Relaxed structures from a DFT study of interstitial Al in Ta2O5 (C2/c)

They can include metastable forms and reference structures, such as a clean host or a free molecule. Learned potentials proposed many of the starting structures, and made any amorphous part.

A periodic cell (AlO50Ta20, charge +3), relaxed in r2SCAN:
71
Lattice="6.4114 -7.3006 0.0282 -7.7548 -2.4335 5.341 -5.068 -7.3006 -5.3974" pbc="T T T"
Ta -0.772 -13.415 -4.107
Ta -3.61 -10.917 -4.001
O -5.388 -6.8 -4.034
Ta -3.562 -6.274 -3.937
O -1.775 -14.936 -3.381
O -1.757 -10.073 -3.39
O 2.038 -11.765 -2.986
O -4.262 -9.42 -2.894
O -7.165 -10.009 -2.593
O -0.768 -7.559 -2.59
O -0.776 -12.427 -2.547
O -3.29 -11.815 -2.062
O 3.133 -9.351 -1.968
O -3.294 -6.902 -2.021
Ta -7.822 -8.534 -1.485
Ta -1.399 -6.035 -1.464
Ta -4.175 -13.379 -1.395
Ta -1.416 -10.911 -1.448
O -6.071 -7.79 -1.371
Ta 2.151 -10.911 -1.258
O 0.361 -10.239 -1.315
Ta -4.297 -8.499 -1.291
O 0.357 -5.32 -1.336
O -6.07 -12.796 -1.175
Ta 2.109 -6.06 -1.204
O -8.844 -11.835 -0.752
O -2.517 -14.276 -0.711
O -2.446 -9.36 -0.725
O 4.008 -6.901 -0.678
O -2.444 -4.504 -0.732
O -4.959 -10.001 -0.201
O -4.942 -5.163 -0.239
O 1.462 -2.716 -0.2
O -5.041 -14.826 -0.058
O 1.484 -7.569 -0.143
O -1.599 -11.897 0.115
O -7.82 -9.493 0.1
O -1.413 -6.999 0.121
O -7.683 -14.208 0.208
O -1.407 -2.148 0.151
O -10.331 -10.125 0.598
O -3.933 -2.801 0.631
Al -6.07 -13.431 0.73
O -4.204 -12.575 0.706
O -3.94 -7.647 0.652
O 2.525 -5.176 0.669
Ta -8.477 -10.982 1.2
Ta -2.05 -8.491 1.188
Ta -8.543 -6.103 1.225
Ta -2.062 -3.669 1.224
O -6.678 -11.793 1.302
O -0.314 -9.273 1.291
O -6.779 -6.796 1.274
Ta -4.995 -6.116 1.329
Ta 1.457 -8.586 1.411
O -0.303 -4.383 1.357
Ta -4.865 -10.782 1.455
O -3.109 -10.068 1.963
O -9.569 -7.655 1.958
O -3.088 -5.222 1.982
O -5.613 -4.607 2.443
O -5.712 -9.422 2.509
O 0.737 -7.057 2.49
O -2.087 -7.593 2.807
O -8.555 -5.119 2.773
O -4.602 -6.961 3.344
O -4.608 -2.091 3.318
Ta -2.85 -6.092 3.811
Ta -2.741 -10.914 3.959
O -0.968 -10.228 4.011
Ta -5.615 -3.663 4.017

A periodic cell (AlO50Ta20, charge +1), relaxed in r2SCAN:
71
Lattice="6.4114 -7.3006 0.0282 -7.7548 -2.4335 5.341 -5.068 -7.3006 -5.3974" pbc="T T T"
Ta -0.854 -13.515 -4.331
O -5.405 -6.837 -4.109
Ta -3.685 -10.912 -3.918
Ta -3.711 -6.12 -3.935
O -1.784 -14.985 -3.385
O -1.779 -10.085 -3.344
O 2.136 -11.884 -2.83
O -4.313 -9.443 -2.781
O -0.658 -12.533 -2.604
O -7.162 -10.003 -2.561
O -0.789 -7.58 -2.536
O 3.126 -9.381 -2.02
O -3.31 -6.946 -2.012
O -3.315 -11.741 -1.816
Ta -1.135 -11.033 -1.709
Ta -7.851 -8.509 -1.492
Ta -1.353 -6.044 -1.457
O -6.082 -12.641 -1.363
O 0.47 -10.154 -1.354
Ta -4.347 -13.444 -1.283
O -6.081 -7.806 -1.318
O 0.341 -5.328 -1.287
Ta 2.206 -11.006 -1.209
Ta -4.298 -8.419 -1.24
Ta 2.201 -5.95 -1.038
O 3.97 -7.017 -0.873
O -2.46 -14.249 -0.713
O -8.889 -11.802 -0.723
O -2.45 -9.444 -0.687
O -2.424 -4.515 -0.69
O -4.978 -14.869 -0.156
O -4.975 -5.159 -0.177
O -4.855 -10.101 -0.074
O 1.48 -7.553 -0.106
O 1.425 -2.671 -0.109
O -1.552 -11.798 0.05
Al -3.204 -10.949 -0.013
O -7.887 -14.345 0.082
O -7.844 -9.44 0.124
O -1.428 -7.03 0.132
O -1.422 -2.192 0.112
O -10.395 -10.083 0.637
O -3.958 -12.452 0.665
O -3.948 -7.649 0.689
O -3.93 -2.796 0.669
O 2.447 -5.146 0.904
Ta -8.615 -10.892 1.185
Ta -8.519 -6.18 1.189
O -6.879 -11.745 1.329
O -0.324 -9.257 1.341
Ta -2.06 -8.456 1.26
O -6.737 -6.793 1.267
Ta -2.086 -3.67 1.259
Ta 1.443 -8.571 1.423
Ta -4.966 -6.089 1.44
O -0.34 -4.412 1.401
Ta -5.273 -10.868 1.684
O -3.091 -10.157 1.794
O -9.509 -7.651 1.96
O -3.127 -5.206 1.985
O 0.777 -7.03 2.52
O -5.656 -4.594 2.508
O -5.749 -9.368 2.579
O -8.505 -5.155 2.729
O -2.116 -7.566 2.852
O -4.623 -6.914 3.361
O -4.623 -2.091 3.36
Ta -2.721 -10.985 3.891
Ta -2.781 -6.026 3.949
O -0.999 -10.185 3.971
Ta -5.664 -3.626 4.085

A periodic cell (AlO120Ta48, charge +3), relaxed in r2SCAN:
169
Lattice="-12.8228 0 -0.0563 -3.7247 7.3006 -10.7666 -3.7247 -7.3006 -10.7666" pbc="T T T"
O -17.824 -0.374 -20.918
O -7.786 0.497 -20.158
O -10.565 -0.348 -19.531
O -13.079 0.268 -19.025
O -16.016 -0.262 -18.761
O -12.075 -2.091 -18.172
O -18.529 0.391 -18.19
Ta -10.231 -1.221 -17.572
Ta -16.613 1.253 -17.623
O -8.461 -0.501 -17.482
Ta -13.071 1.233 -17.455
O -14.854 1.952 -17.545
Ta -6.698 -1.223 -17.383
O -17.671 -2.085 -16.879
O -11.256 0.334 -16.856
O -17.668 2.786 -16.911
O -13.781 -0.272 -16.356
O -7.373 -2.721 -16.295
O -7.336 2.152 -16.327
O -16.637 0.278 -16.055
O -10.239 -2.171 -15.997
O -10.238 2.697 -16.025
O -12.759 -2.778 -15.488
O -6.337 -0.353 -15.46
O -12.742 2.07 -15.502
Ta -17.307 -1.207 -14.95
Ta -10.938 -3.666 -14.895
Ta -10.9 1.191 -14.913
O -15.541 2.91 -14.862
Ta -17.312 3.619 -14.925
O -9.156 -4.386 -14.797
O -15.548 -1.947 -14.82
Ta -13.778 -1.211 -14.783
O -9.125 0.489 -14.813
Ta -13.762 3.613 -14.788
Ta -7.405 -3.673 -14.723
Ta -7.354 1.205 -14.733
O -11.929 -0.36 -14.16
O -11.922 4.516 -14.187
O -5.493 -2.785 -14.117
O -5.508 2.078 -14.147
O -14.494 -4.621 -13.677
O -14.427 0.284 -13.656
O -14.444 5.126 -13.687
O -8.018 -2.169 -13.608
O -8.008 2.708 -13.623
O -17.318 -5.154 -13.355
O -17.318 -0.274 -13.366
O -17.322 4.595 -13.368
O -10.943 -2.712 -13.315
O -10.908 2.158 -13.343
O -13.456 -2.088 -12.824
O -7.008 0.344 -12.778
O -13.414 2.796 -12.823
O -7.002 5.22 -12.776
O -7.005 -4.525 -12.747
Ta -5.251 -3.646 -12.293
Ta -11.559 3.684 -12.258
Ta -11.579 -6.116 -12.247
Ta -14.334 -3.657 -12.158
Ta -11.58 -1.174 -12.231
Ta -5.16 1.233 -12.193
O -16.214 1.947 -12.172
Ta -5.161 6.105 -12.194
O -9.819 -5.371 -12.116
O -9.808 -0.507 -12.102
Ta -14.427 1.269 -12.098
O -9.789 4.378 -12.144
Ta -14.441 6.061 -12.116
Ta -8.052 -6.101 -12.014
Ta -8.016 -1.192 -12.038
Ta -8.012 3.664 -12.045
O -16.227 -3.052 -11.937
O -12.673 -4.542 -11.485
O -6.183 -2.1 -11.466
O -12.596 0.366 -11.497
O -6.176 2.771 -11.456
O -12.59 5.215 -11.496
O -15.102 -0.24 -10.969
O -15.102 4.588 -10.968
O -8.697 -2.705 -10.931
O -8.684 2.158 -10.932
O -8.677 7.016 -10.914
O -15.208 -5.076 -10.819
O -11.599 -7.041 -10.656
O -11.742 -2.172 -10.665
O -11.563 2.729 -10.663
O -5.13 0.243 -10.625
O -5.175 5.144 -10.624
O -5.015 -4.476 -10.512
O -7.638 -5.195 -10.102
O -14.354 -2.833 -10.065
O -7.652 -0.358 -10.086
O -14.085 2.098 -10.128
O -7.674 4.513 -10.092
Al -16.228 -3.689 -10.041
Ta -12.214 1.256 -9.569
Ta -5.863 -6.126 -9.498
Ta -12.27 -3.676 -9.522
Ta -5.855 -1.214 -9.507
O -10.467 0.494 -9.456
Ta -5.831 3.632 -9.509
Ta -12.22 6.03 -9.545
O -10.504 -4.352 -9.45
Ta -8.7 -3.657 -9.359
O -4.022 -2.051 -9.428
Ta -8.691 1.211 -9.353
O -4.056 2.931 -9.416
Ta -15.106 3.635 -9.389
O -10.459 5.335 -9.438
Ta -15.062 -6.268 -9.321
Ta -15.042 -1.042 -9.333
Ta -8.685 6.039 -9.335
O -13.308 -5.222 -8.793
O -6.852 -2.774 -8.781
O -13.268 -0.333 -8.813
O -6.851 2.083 -8.772
O -13.263 4.52 -8.805
O -3.054 -4.461 -8.352
O -9.368 -2.16 -8.266
O -3.048 0.316 -8.205
O -9.364 2.702 -8.242
O -2.938 5.157 -8.212
O -12.295 -2.697 -7.974
O -12.256 2.167 -7.972
O -5.845 -5.135 -7.943
O -5.822 -0.271 -7.941
O -5.842 4.594 -7.934
O -8.348 -4.517 -7.421
O -14.779 -2.056 -7.405
O -8.342 0.341 -7.413
O -14.771 2.782 -7.431
Ta -6.511 -3.637 -6.824
Ta -12.927 -1.198 -6.816
O -11.146 -0.5 -6.767
Ta -6.53 1.242 -6.821
Ta -12.927 3.666 -6.847
O -11.152 4.374 -6.758
O -4.725 -2.929 -6.725
Ta -9.373 -1.205 -6.688
O -4.752 1.964 -6.709
Ta -9.38 3.663 -6.667
Ta -2.951 -3.609 -6.615
Ta -2.987 1.281 -6.594
O -7.524 -2.088 -6.095
O -13.948 0.353 -6.117
O -7.538 2.778 -6.076
O -10.03 -2.721 -5.587
O -10.043 2.15 -5.565
O -3.63 -0.255 -5.517
O -12.917 -2.166 -5.266
O -6.519 0.268 -5.257
O -12.937 2.702 -5.276
O -2.617 -2.783 -4.715
O -9.025 -0.365 -4.739
O -2.626 2.096 -4.679
Ta -7.167 -1.252 -4.165
Ta -13.584 1.183 -4.178
O -5.398 -1.946 -4.053
O -11.823 0.466 -4.092
Ta -3.625 -1.229 -3.951
Ta -10.037 1.153 -4.019
O -1.789 -0.345 -3.377
O -8.235 2.084 -3.395
O -4.3 0.272 -2.835
O -7.19 -0.282 -2.578
O -9.71 0.336 -2.051
O -12.481 -0.5 -1.399
O -2.428 0.39 -0.683

A periodic cell (AlO50Ta20, charge +3), relaxed in HSE06:
71
Lattice="6.4114 -7.3006 0.0282 -7.7548 -2.4335 5.341 -5.068 -7.3006 -5.3974" pbc="T T T"
Ta -0.77 -13.411 -4.109
Ta -3.607 -10.914 -3.996
O -5.384 -6.772 -4.035
Ta -3.566 -6.26 -3.932
O -1.773 -14.927 -3.374
O -1.758 -10.066 -3.382
O 2.044 -11.762 -2.976
O -4.249 -9.427 -2.876
O -0.788 -12.42 -2.564
O -7.18 -10.004 -2.614
O -0.782 -7.554 -2.612
O -3.291 -11.826 -2.066
O 3.133 -9.357 -1.971
O -3.296 -6.907 -2.032
Ta -7.823 -8.544 -1.492
Ta -1.399 -6.04 -1.47
Ta -4.172 -13.382 -1.383
Ta -1.42 -10.92 -1.449
O -6.072 -7.824 -1.372
Ta 2.152 -10.911 -1.258
O 0.357 -10.27 -1.314
Ta -4.295 -8.506 -1.286
O 0.359 -5.353 -1.337
O -6.065 -12.817 -1.173
Ta 2.114 -6.066 -1.198
O -2.518 -14.285 -0.706
O -8.845 -11.842 -0.746
O -2.447 -9.368 -0.718
O 4.01 -6.908 -0.67
O -2.446 -4.513 -0.729
O -4.947 -9.994 -0.182
O -4.929 -5.155 -0.219
O 1.475 -2.709 -0.179
O 1.497 -7.561 -0.124
O -5.027 -14.819 -0.042
O -1.61 -11.907 0.098
O -7.836 -9.501 0.081
O -1.428 -7.006 0.1
O -1.421 -2.155 0.132
O -7.69 -14.211 0.2
O -10.336 -10.111 0.593
O -3.942 -7.638 0.645
O -3.938 -2.793 0.624
Al -6.064 -13.434 0.718
O -4.2 -12.565 0.701
O 2.527 -5.172 0.664
Ta -8.481 -10.981 1.194
Ta -2.053 -8.484 1.181
Ta -8.549 -6.097 1.223
Ta -2.066 -3.663 1.216
O -6.682 -11.779 1.297
O -0.313 -9.236 1.293
O -6.779 -6.765 1.275
Ta -4.992 -6.109 1.332
Ta 1.461 -8.578 1.413
O -0.306 -4.349 1.354
Ta -4.864 -10.785 1.46
O -3.113 -10.058 1.969
O -9.569 -7.65 1.964
O -3.084 -5.217 1.994
O -5.697 -9.432 2.525
O 0.751 -7.059 2.511
O -5.599 -4.616 2.463
O -2.097 -7.582 2.788
O -8.566 -5.112 2.755
O -4.593 -6.966 3.342
O -4.611 -2.099 3.311
Ta -2.847 -6.097 3.817
Ta -2.748 -10.922 3.956
O -0.969 -10.262 4.01
Ta -5.611 -3.67 4.021

A periodic cell (AlO50Ta20, charge +2, net moment 1 μB), relaxed in HSE06:
71
Lattice="6.4114 -7.3006 0.0282 -7.7548 -2.4335 5.341 -5.068 -7.3006 -5.3974" pbc="T T T"
Ta -0.747 -13.378 -4.128
Ta -3.6 -10.918 -3.997
O -5.377 -6.784 -4.029
Ta -3.557 -6.27 -3.921
O -1.771 -14.923 -3.376
O -1.754 -10.066 -3.389
O 2.056 -11.766 -2.978
O -4.251 -9.437 -2.871
O -0.782 -12.427 -2.56
O -7.188 -10.005 -2.606
O -0.78 -7.559 -2.616
O -3.275 -11.82 -2.067
O 3.14 -9.366 -1.972
O -3.293 -6.918 -2.025
Ta -1.419 -10.921 -1.453
Ta -7.83 -8.532 -1.496
Ta -1.398 -6.043 -1.469
Ta -4.175 -13.376 -1.379
O -6.069 -7.835 -1.371
O 0.358 -10.261 -1.328
Ta -4.293 -8.52 -1.279
O 0.355 -5.356 -1.337
Ta 2.139 -10.937 -1.24
Ta 2.125 -6.043 -1.227
O -6.009 -12.807 -1.128
O -2.5 -14.28 -0.698
O -8.865 -11.827 -0.747
O -2.442 -9.373 -0.722
O 4.003 -6.912 -0.675
O -2.441 -4.517 -0.74
O -4.942 -10.007 -0.177
O -4.952 -5.165 -0.241
O 1.464 -2.702 -0.172
O 1.494 -7.551 -0.121
O -5 -14.831 -0.032
O -1.593 -11.896 0.101
O -7.836 -9.5 0.078
O -1.428 -7.015 0.094
O -1.434 -2.176 0.135
O -7.67 -14.227 0.222
O -10.338 -10.115 0.602
O -3.944 -7.648 0.632
O -3.941 -2.789 0.616
Al -6.069 -13.449 0.702
O -4.159 -12.569 0.719
O 2.528 -5.165 0.653
Ta -8.479 -10.978 1.183
Ta -2.048 -8.487 1.197
Ta -8.537 -6.098 1.223
Ta -2.067 -3.693 1.245
O -6.679 -11.785 1.295
O -0.306 -9.225 1.302
O -6.782 -6.757 1.268
Ta 1.48 -8.56 1.405
Ta -4.967 -6.112 1.352
O -0.297 -4.365 1.363
Ta -4.862 -10.801 1.468
O -3.17 -5.195 1.87
O -3.115 -10.056 1.971
O -9.56 -7.654 1.968
O -5.711 -9.461 2.524
O 0.756 -7.056 2.518
O -5.63 -4.608 2.466
O -2.097 -7.554 2.767
O -8.555 -5.11 2.761
O -4.661 -6.986 3.296
O -4.615 -2.097 3.321
Ta -2.851 -6.046 3.791
Ta -2.759 -10.939 3.966
O -0.984 -10.256 4.021
Ta -5.626 -3.659 4.018

A periodic cell (AlO50Ta20, charge +1), relaxed in HSE06:
71
Lattice="6.4114 -7.3006 0.0282 -7.7548 -2.4335 5.341 -5.068 -7.3006 -5.3974" pbc="T T T"
Ta -0.92 -13.5 -4.36
O -5.413 -6.808 -4.149
Ta -3.707 -10.883 -3.906
Ta -3.743 -6.133 -3.933
O -1.788 -14.986 -3.371
O -1.779 -10.073 -3.333
O 2.146 -11.903 -2.81
O -4.31 -9.44 -2.757
O -0.678 -12.526 -2.606
O -7.176 -9.995 -2.578
O -0.798 -7.562 -2.555
O 3.127 -9.393 -2.032
O -3.325 -6.958 -2.028
O -3.327 -11.742 -1.821
Ta -1.146 -11.048 -1.716
Ta -7.85 -8.505 -1.494
Ta -1.321 -6.031 -1.46
O -6.087 -12.672 -1.371
O 0.473 -10.204 -1.351
Ta -4.349 -13.443 -1.272
O -6.078 -7.832 -1.313
Ta 2.216 -11.017 -1.208
Ta -4.29 -8.414 -1.225
O 0.349 -5.356 -1.245
Ta 2.267 -5.965 -1.007
O 4.009 -7.049 -0.897
O -2.451 -14.256 -0.713
O -8.889 -11.812 -0.717
O -2.463 -9.438 -0.674
O -2.423 -4.52 -0.684
O -4.956 -5.151 -0.155
O -4.957 -14.856 -0.131
O -4.845 -10.102 -0.06
O 1.507 -7.553 -0.089
O 1.432 -2.659 -0.089
O -1.562 -11.797 0.036
Al -3.204 -10.949 -0.012
O -7.914 -14.345 0.065
O -7.863 -9.447 0.102
O -1.45 -7.042 0.106
O -1.428 -2.204 0.093
O -10.396 -10.078 0.632
O -3.945 -12.46 0.65
O -3.956 -7.642 0.689
O -3.93 -2.786 0.665
O 2.407 -5.115 0.929
Ta -8.624 -10.881 1.184
Ta -2.058 -8.456 1.248
Ta -8.528 -6.184 1.173
O -6.881 -11.695 1.327
O -0.319 -9.226 1.347
O -6.741 -6.765 1.261
Ta -2.108 -3.662 1.261
Ta 1.449 -8.56 1.433
Ta -4.968 -6.092 1.442
O -0.354 -4.369 1.394
Ta -5.261 -10.852 1.691
O -3.08 -10.156 1.797
O -9.493 -7.64 1.975
O -3.13 -5.197 1.986
O 0.789 -7.038 2.546
O -5.643 -4.603 2.525
O -5.729 -9.373 2.582
O -8.509 -5.158 2.704
O -2.128 -7.559 2.827
O -4.619 -6.913 3.347
O -4.62 -2.1 3.359
Ta -2.699 -11.016 3.881
Ta -2.787 -6.037 3.94
O -0.984 -10.229 3.979
Ta -5.642 -3.635 4.083

A periodic cell (AlO50Ta20, charge +3), relaxed in DD-RSH-CAM:
71
Lattice="6.4114 -7.3006 0.0282 -7.7548 -2.4335 5.341 -5.068 -7.3006 -5.3974" pbc="T T T"
Ta -0.768 -13.403 -4.113
Ta -3.603 -10.911 -3.987
O -5.381 -6.747 -4.033
Ta -3.562 -6.256 -3.924
O -1.769 -14.916 -3.366
O -1.76 -10.06 -3.374
O 2.046 -11.749 -2.984
O -4.235 -9.44 -2.852
O -0.8 -12.411 -2.579
O -7.198 -9.992 -2.638
O -0.791 -7.547 -2.634
O -3.292 -11.837 -2.073
O 3.133 -9.366 -1.975
O -3.301 -6.913 -2.042
Ta -1.424 -10.925 -1.456
Ta -7.828 -8.553 -1.5
Ta -1.404 -6.047 -1.481
Ta -4.164 -13.389 -1.379
O -6.074 -7.858 -1.373
Ta 2.151 -10.918 -1.26
O 0.354 -10.301 -1.313
Ta -4.292 -8.512 -1.276
O 0.358 -5.387 -1.337
O -6.063 -12.836 -1.158
Ta 2.121 -6.068 -1.19
O -2.525 -14.294 -0.699
O -8.849 -11.852 -0.739
O -2.447 -9.38 -0.706
O 4.014 -6.913 -0.659
O -2.449 -4.521 -0.731
O -4.937 -9.982 -0.161
O -4.913 -5.144 -0.197
O 1.489 -2.698 -0.156
O 1.515 -7.548 -0.104
O -5.028 -14.795 -0.018
O -1.625 -11.921 0.078
O -7.848 -9.518 0.061
O -1.448 -7.019 0.077
O -1.438 -2.165 0.109
O -7.68 -14.206 0.198
O -10.338 -10.099 0.589
O -3.944 -7.628 0.637
O -3.942 -2.781 0.608
Al -6.064 -13.428 0.716
O -4.205 -12.558 0.697
O 2.533 -5.163 0.655
Ta -8.484 -10.983 1.187
Ta -2.06 -8.48 1.178
Ta -8.543 -6.098 1.216
Ta -2.072 -3.662 1.206
O -6.682 -11.787 1.286
O -0.312 -9.2 1.291
O -6.771 -6.736 1.276
Ta -4.981 -6.102 1.343
O -0.308 -4.316 1.345
Ta 1.465 -8.572 1.422
Ta -4.866 -10.787 1.466
O -3.123 -10.051 1.975
O -9.568 -7.641 1.971
O -3.078 -5.207 2.006
O -5.681 -9.447 2.548
O 0.766 -7.066 2.528
O -5.583 -4.627 2.487
O -8.581 -5.104 2.732
O -2.107 -7.565 2.769
O -4.586 -6.973 3.346
O -4.612 -2.108 3.303
Ta -2.849 -6.102 3.814
Ta -2.75 -10.924 3.945
O -0.971 -10.294 4.006
Ta -5.609 -3.672 4.031

A periodic cell (AlO50Ta20, charge +2, net moment 1 μB), relaxed in DD-RSH-CAM:
71
Lattice="6.4114 -7.3006 0.0282 -7.7548 -2.4335 5.341 -5.068 -7.3006 -5.3974" pbc="T T T"
Ta -0.739 -13.368 -4.133
Ta -3.601 -10.917 -3.99
O -5.371 -6.766 -4.022
Ta -3.556 -6.258 -3.914
O -1.768 -14.914 -3.368
O -1.761 -10.062 -3.381
O 2.057 -11.752 -2.981
O -4.236 -9.449 -2.849
O -0.798 -12.421 -2.57
O -7.208 -10 -2.634
O -0.791 -7.552 -2.64
O -3.278 -11.832 -2.074
O 3.138 -9.37 -1.976
O -3.297 -6.924 -2.038
Ta -1.425 -10.928 -1.455
Ta -7.834 -8.54 -1.508
Ta -1.402 -6.048 -1.479
Ta -4.168 -13.38 -1.364
O -6.071 -7.87 -1.374
O 0.352 -10.292 -1.326
Ta -4.291 -8.524 -1.267
O 0.356 -5.389 -1.34
Ta 2.141 -10.937 -1.246
Ta 2.133 -6.046 -1.223
O -5.999 -12.826 -1.106
O -2.504 -14.294 -0.689
O -8.876 -11.834 -0.732
O -2.445 -9.384 -0.714
O 4.011 -6.912 -0.666
O -2.444 -4.526 -0.743
O -4.931 -9.995 -0.155
O -4.935 -5.151 -0.23
O 1.474 -2.692 -0.151
O 1.511 -7.537 -0.102
O -4.999 -14.815 -0.009
O -1.611 -11.911 0.084
O -7.847 -9.518 0.056
O -1.446 -7.027 0.072
O -1.45 -2.181 0.11
O -7.652 -14.223 0.249
O -10.338 -10.103 0.599
O -3.944 -7.636 0.623
O 2.535 -5.154 0.643
O -3.949 -2.777 0.601
Al -6.063 -13.446 0.706
O -4.163 -12.561 0.718
Ta -8.476 -10.985 1.179
Ta -2.053 -8.484 1.188
Ta -8.537 -6.096 1.219
Ta -2.076 -3.685 1.221
O -6.676 -11.794 1.284
O -0.304 -9.189 1.3
O -6.774 -6.721 1.265
Ta 1.484 -8.55 1.41
Ta -4.952 -6.099 1.351
O -0.306 -4.331 1.355
Ta -4.859 -10.809 1.475
O -3.162 -5.183 1.88
O -3.122 -10.046 1.977
O -9.556 -7.649 1.976
O -5.695 -9.476 2.545
O 0.77 -7.061 2.539
O -5.611 -4.618 2.488
O -2.109 -7.541 2.746
O -8.569 -5.102 2.74
O -4.668 -6.995 3.28
O -4.615 -2.106 3.313
Ta -2.854 -6.064 3.808
Ta -2.768 -10.94 3.953
O -0.987 -10.288 4.018
Ta -5.624 -3.662 4.025

A periodic cell (AlO50Ta20, charge +1), relaxed in DD-RSH-CAM:
71
Lattice="6.4114 -7.3006 0.0282 -7.7548 -2.4335 5.341 -5.068 -7.3006 -5.3974" pbc="T T T"
Ta -0.927 -13.492 -4.357
O -5.411 -6.777 -4.157
Ta -3.703 -10.878 -3.898
Ta -3.742 -6.13 -3.927
O -1.791 -14.979 -3.361
O -1.776 -10.065 -3.323
O 2.16 -11.916 -2.792
O -4.294 -9.448 -2.74
O -0.696 -12.517 -2.615
O -7.192 -9.985 -2.596
O -0.812 -7.549 -2.574
O 3.124 -9.4 -2.043
O -3.333 -6.969 -2.037
O -3.33 -11.744 -1.818
Ta -1.15 -11.048 -1.719
Ta -7.855 -8.51 -1.499
Ta -1.322 -6.034 -1.466
O -6.089 -12.707 -1.371
O 0.477 -10.238 -1.355
Ta -4.344 -13.445 -1.263
O -6.079 -7.868 -1.308
Ta 2.223 -11.021 -1.203
Ta -4.288 -8.418 -1.22
O 0.347 -5.388 -1.237
Ta 2.275 -5.973 -1.009
O 4.011 -7.061 -0.887
O -2.446 -14.262 -0.705
O -8.888 -11.821 -0.709
O -2.472 -9.448 -0.663
O -2.423 -4.528 -0.677
O -4.938 -14.843 -0.108
O 1.527 -7.541 -0.067
O -4.938 -5.142 -0.138
O 1.446 -2.649 -0.068
O -7.934 -14.357 0.042
O -1.578 -11.791 0.024
Al -3.204 -10.949 -0.012
O -4.829 -10.107 -0.049
O -7.881 -9.456 0.086
O -1.469 -7.056 0.083
O -1.442 -2.214 0.071
O -3.936 -12.45 0.639
O -10.396 -10.07 0.625
O -3.961 -7.637 0.681
O -3.93 -2.777 0.656
O 2.404 -5.103 0.919
Ta -8.631 -10.877 1.178
Ta -2.063 -8.454 1.239
Ta -8.531 -6.18 1.168
O -6.884 -11.661 1.33
O -0.318 -9.191 1.347
O -6.74 -6.73 1.256
Ta -2.113 -3.656 1.254
Ta 1.453 -8.555 1.442
Ta -4.963 -6.087 1.446
O -0.356 -4.333 1.395
Ta -5.257 -10.851 1.694
O -3.077 -10.154 1.794
O -9.485 -7.628 1.985
O -3.13 -5.188 1.992
O -5.627 -4.612 2.543
O -5.711 -9.382 2.59
O 0.805 -7.045 2.566
O -8.524 -5.15 2.688
O -2.144 -7.552 2.807
O -4.617 -6.92 3.337
O -4.621 -2.109 3.353
Ta -2.704 -11.02 3.873
Ta -2.792 -6.043 3.931
O -0.982 -10.265 3.979
Ta -5.637 -3.641 4.09
